Relaxed structures from a DFT study of InCp adsorbed on bare bixbyite In2O3(111)

They can include metastable forms and reference structures, such as a clean host or a free molecule. Learned potentials proposed many of the starting structures, and made any amorphous part.

A slab (C5H5In49O72), relaxed in r2SCAN+rVV10 with the first 40 atoms held:
131
Lattice="14.3236 0 0 -7.1618 12.4046 0 0 0 29" pbc="T T F"
O -0.072 6.263 5
O 1.769 9.211 5
O -1.705 9.331 5
O 3.417 6.011 5.369
O -3.668 6.436 5.37
O 0.243 12.359 5.369
O 10.505 0.03 5.508
O 8.788 2.981 5.468
O 1.933 3.287 5.507
O 5.347 3.3 5.468
O 7.343 6.12 5.468
O 9.039 9.083 5.508
In -0.003 8.268 5.784
In 6.966 1.944 5.857
In 9.152 5.06 5.857
In 5.36 5.396 5.857
In -1.804 5.543 5.966
In 3.259 8.071 5.965
In -1.462 11.191 5.966
In 10.611 2.016 6.104
In 3.6 2.203 6.105
In 1.517 5.307 6.093
In 7.268 8.181 6.105
In -3.327 8.433 6.094
In 1.802 11.065 6.093
In 0.326 2.225 6.333
In -5.4 11.005 6.333
In 5.066 11.575 6.333
O 1.904 0.682 6.372
O 12.775 1.308 6.37
O 6.798 10.41 6.373
O 5.116 0.781 6.595
O 11.085 4.04 6.595
O 5.277 7.579 6.595
O -0.346 4.232 6.854
O 3.665 9.989 6.854
O -3.326 10.585 6.854
O 1.596 7.308 7.069
O -1.633 7.364 7.07
O 0.03 10.133 7.069
O 7.227 2.198 7.972
O 5.449 5.042 7.972
O 8.801 5.16 7.972
O 10.493 1.835 8.229
O 3.501 2.395 8.23
O 7.483 8.169 8.229
O 1.923 4.86 8.407
O -3.916 8.304 8.406
O 1.986 11.639 8.406
O 0.306 1.977 8.482
O -5.604 11.147 8.481
O 5.291 11.682 8.482
In 2.103 0.835 8.709
In 12.543 1.404 8.709
In 6.831 10.161 8.709
In 5.376 1.287 8.754
In 10.515 4.012 8.753
In 5.586 7.101 8.754
In 0.003 4.132 8.989
In 7.159 4.133 8.992
In -3.587 10.331 8.989
In 3.576 10.34 8.989
In 1.742 6.918 9.122
In -2.043 7.432 9.123
In 0.294 10.454 9.122
In 8.715 1.148 9.21
In 3.796 4.279 9.211
In 8.967 6.973 9.21
O -0.303 6.264 9.542
O 1.882 9.008 9.541
O -1.586 9.53 9.54
O -1.937 3.421 9.579
O 5.165 9.018 9.581
O -3.235 12.369 9.581
O 6.837 0.058 9.747
O 10.849 5.891 9.747
O 3.792 6.45 9.748
O 5.514 3.103 10.019
O 8.874 3.223 10.018
O 7.09 6.073 10.018
O 1.716 0.972 10.783
O 12.622 1.004 10.781
O 7.15 10.426 10.778
O 0.297 3.94 11.194
O -3.896 10.169 11.19
O 3.588 10.689 11.188
O 9.06 0.7 11.375
O 3.235 4.202 11.376
O 9.183 7.495 11.375
In 7.162 12.401 11.44
O -1.924 7.585 11.65
In -0.331 6.048 11.677
O 1.549 6.944 11.652
In 2.085 9.093 11.676
In -1.759 9.662 11.675
O 0.368 10.273 11.651
In -1.588 2.983 11.824
In 5.367 9.54 11.827
In -3.786 12.281 11.825
In 7.069 0.077 11.88
In 10.716 6.081 11.879
In 3.693 6.239 11.881
In 11.05 0.208 12.017
In 1.816 2.723 12.021
In 8.613 9.463 12.018
In 8.954 2.88 12.118
In 5.177 3.204 12.119
In 7.347 6.313 12.118
O 6.976 2.136 12.525
O -1.941 4.97 12.484
O 8.979 4.972 12.525
O 5.522 5.289 12.525
O 3.824 8.238 12.486
O -1.889 11.595 12.484
O 3.632 1.821 12.66
O 10.923 2.233 12.656
O 6.922 8.34 12.656
O 5.627 11.583 12.922
O 0.064 1.728 12.971
O -5.688 11.475 12.962
In 7.127 12.375 14.246
H 4.946 9.448 16.054
C 5.374 10.428 16.206
H 3.567 11.737 16.188
H 7.53 9.989 16.339
C 6.718 10.702 16.322
C 4.642 11.65 16.268
C 12.681 0.295 16.418
C 6.875 12.153 16.421
H 12.438 1.343 16.52
H 0.548 0.226 16.922

A slab (C5H5In49O72), relaxed in r2SCAN+rVV10 with the first 40 atoms held:
131
Lattice="14.3236 0 0 -7.1618 12.4046 0 0 0 29" pbc="T T F"
O -0.072 6.263 5
O 1.769 9.211 5
O -1.705 9.331 5
O 3.417 6.011 5.369
O -3.668 6.436 5.37
O 0.243 12.359 5.369
O 10.505 0.03 5.508
O 8.788 2.981 5.468
O 1.933 3.287 5.507
O 5.347 3.3 5.468
O 7.343 6.12 5.468
O 9.039 9.083 5.508
In -0.003 8.268 5.784
In 6.966 1.944 5.857
In 9.152 5.06 5.857
In 5.36 5.396 5.857
In -1.804 5.543 5.966
In 3.259 8.071 5.965
In -1.462 11.191 5.966
In 10.611 2.016 6.104
In 3.6 2.203 6.105
In 1.517 5.307 6.093
In 7.268 8.181 6.105
In -3.327 8.433 6.094
In 1.802 11.065 6.093
In 0.326 2.225 6.333
In -5.4 11.005 6.333
In 5.066 11.575 6.333
O 1.904 0.682 6.372
O 12.775 1.308 6.37
O 6.798 10.41 6.373
O 5.116 0.781 6.595
O 11.085 4.04 6.595
O 5.277 7.579 6.595
O -0.346 4.232 6.854
O 3.665 9.989 6.854
O -3.326 10.585 6.854
O 1.596 7.308 7.069
O -1.633 7.364 7.07
O 0.03 10.133 7.069
O 7.228 2.199 7.972
O 5.449 5.042 7.972
O 8.801 5.16 7.972
O 10.493 1.835 8.229
O 3.501 2.395 8.229
O 7.483 8.17 8.23
O 1.923 4.861 8.406
O -3.916 8.305 8.407
O 1.986 11.639 8.407
O 0.306 1.977 8.482
O -5.605 11.146 8.482
O 5.292 11.681 8.481
In 2.104 0.835 8.709
In 12.543 1.404 8.709
In 6.831 10.161 8.709
In 5.377 1.288 8.754
In 10.516 4.012 8.754
In 5.586 7.101 8.754
In 0.003 4.133 8.989
In 7.159 4.134 8.992
In -3.587 10.332 8.989
In 3.577 10.341 8.989
In 1.742 6.919 9.122
In -2.044 7.432 9.123
In 0.294 10.454 9.122
In 8.715 1.149 9.211
In 3.796 4.279 9.21
In 8.967 6.973 9.211
O -0.303 6.267 9.541
O 1.882 9.009 9.541
O -1.587 9.531 9.541
O -1.937 3.418 9.581
O 5.165 9.018 9.58
O -3.233 12.368 9.579
O 6.837 0.059 9.747
O 10.849 5.892 9.748
O 3.792 6.45 9.747
O 5.514 3.103 10.018
O 8.874 3.224 10.018
O 7.09 6.074 10.019
O 1.718 0.969 10.78
O 12.613 0.995 10.778
O 7.143 10.428 10.782
O 0.299 3.948 11.188
O -3.899 10.172 11.192
O 3.593 10.691 11.192
O 9.06 0.7 11.375
O 3.236 4.204 11.375
O 9.182 7.497 11.376
In 7.157 12.402 11.44
In -0.331 6.048 11.676
O 1.549 6.946 11.651
O -1.925 7.586 11.65
In 2.084 9.093 11.676
In -1.76 9.663 11.676
O 0.368 10.274 11.651
In -1.586 2.983 11.827
In 5.366 9.538 11.825
In -3.786 12.284 11.823
In 7.069 0.079 11.88
In 10.716 6.082 11.88
In 3.692 6.239 11.88
In 11.049 0.211 12.02
In 1.815 2.727 12.017
In 8.611 9.466 12.019
In 8.954 2.881 12.118
In 5.176 3.206 12.119
In 7.347 6.315 12.119
O 6.976 2.138 12.525
O -1.941 4.97 12.485
O 8.979 4.974 12.525
O 5.522 5.291 12.525
O 3.823 8.238 12.484
O -1.889 11.597 12.483
O 3.632 1.824 12.656
O 10.922 2.236 12.656
O 6.922 8.344 12.66
O 0.053 1.736 12.921
O -5.695 11.481 12.967
O 5.622 11.591 12.966
In -0.004 0.041 14.245
H -1.526 3.319 16.096
H 1.144 3.502 16.15
C -0.845 2.49 16.23
C 0.578 2.586 16.249
C 0.017 0.369 16.422
H 12.113 0.77 16.415
H 2.165 1.067 16.448
C 13.115 1.17 16.36
C 1.118 1.326 16.383
H 7.24 11.813 16.921

A slab (C5H5In49O72), relaxed in r2SCAN+rVV10 with the first 40 atoms held:
131
Lattice="14.3236 0 0 -7.1618 12.4046 0 0 0 29" pbc="T T F"
O -0.072 6.263 5
O 1.769 9.211 5
O -1.705 9.331 5
O 3.417 6.011 5.369
O -3.668 6.436 5.37
O 0.243 12.359 5.369
O 10.505 0.03 5.508
O 8.788 2.981 5.468
O 1.933 3.287 5.507
O 5.347 3.3 5.468
O 7.343 6.12 5.468
O 9.039 9.083 5.508
In -0.003 8.268 5.784
In 6.966 1.944 5.857
In 9.152 5.06 5.857
In 5.36 5.396 5.857
In -1.804 5.543 5.966
In 3.259 8.071 5.965
In -1.462 11.191 5.966
In 10.611 2.016 6.104
In 3.6 2.203 6.105
In 1.517 5.307 6.093
In 7.268 8.181 6.105
In -3.327 8.433 6.094
In 1.802 11.065 6.093
In 0.326 2.225 6.333
In -5.4 11.005 6.333
In 5.066 11.575 6.333
O 1.904 0.682 6.372
O 12.775 1.308 6.37
O 6.798 10.41 6.373
O 5.116 0.781 6.595
O 11.085 4.04 6.595
O 5.277 7.579 6.595
O -0.346 4.232 6.854
O 3.665 9.989 6.854
O -3.326 10.585 6.854
O 1.596 7.308 7.069
O -1.633 7.364 7.07
O 0.03 10.133 7.069
O 7.242 2.21 7.963
O 5.454 5.042 7.97
O 8.805 5.154 7.969
O 10.519 1.818 8.241
O 7.487 8.201 8.246
O 3.474 2.38 8.251
O 1.926 4.868 8.389
O -3.916 8.299 8.414
O 1.962 11.649 8.379
O 0.309 1.978 8.501
O -5.583 11.136 8.487
O 5.281 11.675 8.482
In 5.392 1.318 8.717
In 5.595 7.108 8.741
In 2.047 0.825 8.782
In 12.568 1.363 8.802
In 10.536 3.992 8.755
In 6.855 10.218 8.772
In -0.006 4.142 8.979
In 7.166 4.14 8.991
In -3.584 10.317 8.973
In 3.552 10.346 8.959
In 1.741 6.917 9.113
In -2.044 7.431 9.121
In 0.282 10.464 9.118
In 8.722 1.154 9.196
In 3.792 4.282 9.199
In 8.964 6.955 9.184
O -0.308 6.286 9.526
O 1.862 9.005 9.515
O -3.212 12.373 9.503
O -1.931 3.385 9.609
O 5.187 9.038 9.562
O -1.603 9.54 9.553
O 6.824 0.073 9.747
O 10.855 5.88 9.738
O 3.799 6.465 9.738
O 5.523 3.109 10.007
O 8.879 3.231 10.014
O 7.085 6.08 10.021
O 1.699 0.791 10.928
O 12.684 0.925 10.878
O 7.159 10.548 10.877
O 0.343 4.006 11.116
O 3.517 10.687 11.107
O -3.901 10.248 11.233
O 9.069 0.703 11.347
O 9.18 7.472 11.348
O 3.25 4.203 11.364
O 1.551 6.951 11.642
O 0.367 10.271 11.64
In -3.57 12.388 11.617
In -0.323 6.04 11.659
O -1.937 7.584 11.654
In 2.075 9.087 11.65
In 5.323 9.539 11.697
In -1.743 9.653 11.691
In 7.113 0.085 11.876
In -1.532 2.964 11.857
In 10.73 6.053 11.87
In 3.683 6.241 11.868
In 8.614 9.408 11.907
In 14.274 0.021 12.002
In 11.033 0.183 12.002
In 1.811 2.719 11.979
In 8.981 2.886 12.113
In 5.213 3.235 12.108
In 7.343 6.313 12.122
O 7.002 2.149 12.517
O -1.923 4.962 12.476
O 8.982 4.983 12.527
O 5.521 5.311 12.535
O 3.826 8.245 12.459
O -1.838 11.6 12.491
O 3.688 1.838 12.604
O 10.925 2.223 12.638
O 6.897 8.369 12.676
O 0.082 1.931 12.931
O 5.432 11.372 12.998
O -5.987 11.05 13.372
H -4.297 12.107 14.037
C -5.148 11.507 14.43
In 6.32 10.173 14.714
H -3.971 9.6 14.895
H 0.782 0.889 15.123
C -4.529 10.441 15.289
C 1.341 0.013 15.426
C -4.682 10.788 16.58
C -5.478 12.013 16.664
H -4.283 10.259 17.434
H 1.417 0.098 17.591

A slab (C5H5In49O72), relaxed in r2SCAN+rVV10 with the first 40 atoms held:
131
Lattice="14.3236 0 0 -7.1618 12.4046 0 0 0 29" pbc="T T F"
O -0.072 6.263 5
O 1.769 9.211 5
O -1.705 9.331 5
O 3.417 6.011 5.369
O -3.668 6.436 5.37
O 0.243 12.359 5.369
O 10.505 0.03 5.508
O 8.788 2.981 5.468
O 1.933 3.287 5.507
O 5.347 3.3 5.468
O 7.343 6.12 5.468
O 9.039 9.083 5.508
In -0.003 8.268 5.784
In 6.966 1.944 5.857
In 9.152 5.06 5.857
In 5.36 5.396 5.857
In -1.804 5.543 5.966
In 3.259 8.071 5.965
In -1.462 11.191 5.966
In 10.611 2.016 6.104
In 3.6 2.203 6.105
In 1.517 5.307 6.093
In 7.268 8.181 6.105
In -3.327 8.433 6.094
In 1.802 11.065 6.093
In 0.326 2.225 6.333
In -5.4 11.005 6.333
In 5.066 11.575 6.333
O 1.904 0.682 6.372
O 12.775 1.308 6.37
O 6.798 10.41 6.373
O 5.116 0.781 6.595
O 11.085 4.04 6.595
O 5.277 7.579 6.595
O -0.346 4.232 6.854
O 3.665 9.989 6.854
O -3.326 10.585 6.854
O 1.596 7.308 7.069
O -1.633 7.364 7.07
O 0.03 10.133 7.069
O 7.223 2.204 7.967
O 5.445 5.047 7.972
O 8.796 5.15 7.964
O 10.508 1.824 8.236
O 3.474 2.382 8.246
O 7.486 8.201 8.245
O 1.932 4.87 8.391
O -3.912 8.296 8.393
O 1.984 11.638 8.403
O 0.312 1.99 8.487
O -5.597 11.14 8.493
O 5.283 11.673 8.48
In 5.365 1.298 8.74
In 12.567 1.377 8.743
In 10.517 3.998 8.743
In 2.052 0.83 8.781
In 5.591 7.12 8.756
In 6.844 10.208 8.787
In 0.008 4.147 8.972
In 7.153 4.135 8.988
In -3.574 10.326 8.966
In 3.58 10.322 8.979
In 1.748 6.92 9.115
In -2.042 7.429 9.118
In 0.299 10.456 9.118
In 8.706 1.152 9.187
In 3.794 4.281 9.205
In 8.968 6.957 9.172
O -0.297 6.279 9.532
O 1.879 9.002 9.532
O -1.58 9.53 9.53
O -1.932 3.413 9.566
O 5.202 9.036 9.619
O -3.25 12.382 9.575
O 6.818 0.061 9.738
O 10.859 5.877 9.726
O 3.797 6.462 9.748
O 5.51 3.104 10.014
O 8.872 3.228 10.013
O 7.086 6.07 10.008
O 12.674 0.98 10.808
O 1.646 0.882 10.901
O 7.141 10.551 10.9
O 0.324 3.98 11.138
O -3.88 10.157 11.141
O 3.554 10.673 11.146
O 9.042 0.718 11.346
O 9.19 7.453 11.327
O 3.234 4.207 11.376
O -1.928 7.579 11.638
O 0.368 10.28 11.641
In -0.321 6.053 11.666
O 1.556 6.952 11.66
In 2.083 9.091 11.669
In -1.748 9.651 11.664
In -3.72 12.304 11.739
In -1.585 3.004 11.753
In 14.277 0.03 11.899
In 7.064 0.081 11.868
In 11.015 0.208 11.917
In 10.724 6.058 11.858
In 3.695 6.25 11.878
In 8.628 9.399 11.887
In 5.352 9.586 11.868
In 1.792 2.733 12.013
In 8.953 2.881 12.115
In 5.174 3.215 12.112
In 7.343 6.301 12.104
O 6.972 2.136 12.522
O -1.93 4.968 12.467
O 8.981 4.971 12.525
O 5.52 5.294 12.528
O 3.827 8.251 12.492
O -1.888 11.583 12.488
O 3.634 1.827 12.64
O 6.94 8.343 12.625
O 10.932 2.23 12.656
O -0.043 1.909 12.998
O -5.467 11.344 13.041
O 5.441 11.645 13.03
C -5.277 11.289 14.458
In 12.874 1.048 14.677
H -4.377 10.671 14.658
H 2.882 0.906 14.801
H 7.443 9.745 14.983
C 2.136 0.201 15.143
C 7.916 10.683 15.244
C 1.357 0.265 16.237
C 7.658 11.477 16.299
H 1.355 1.055 16.976
H 6.941 11.282 17.085
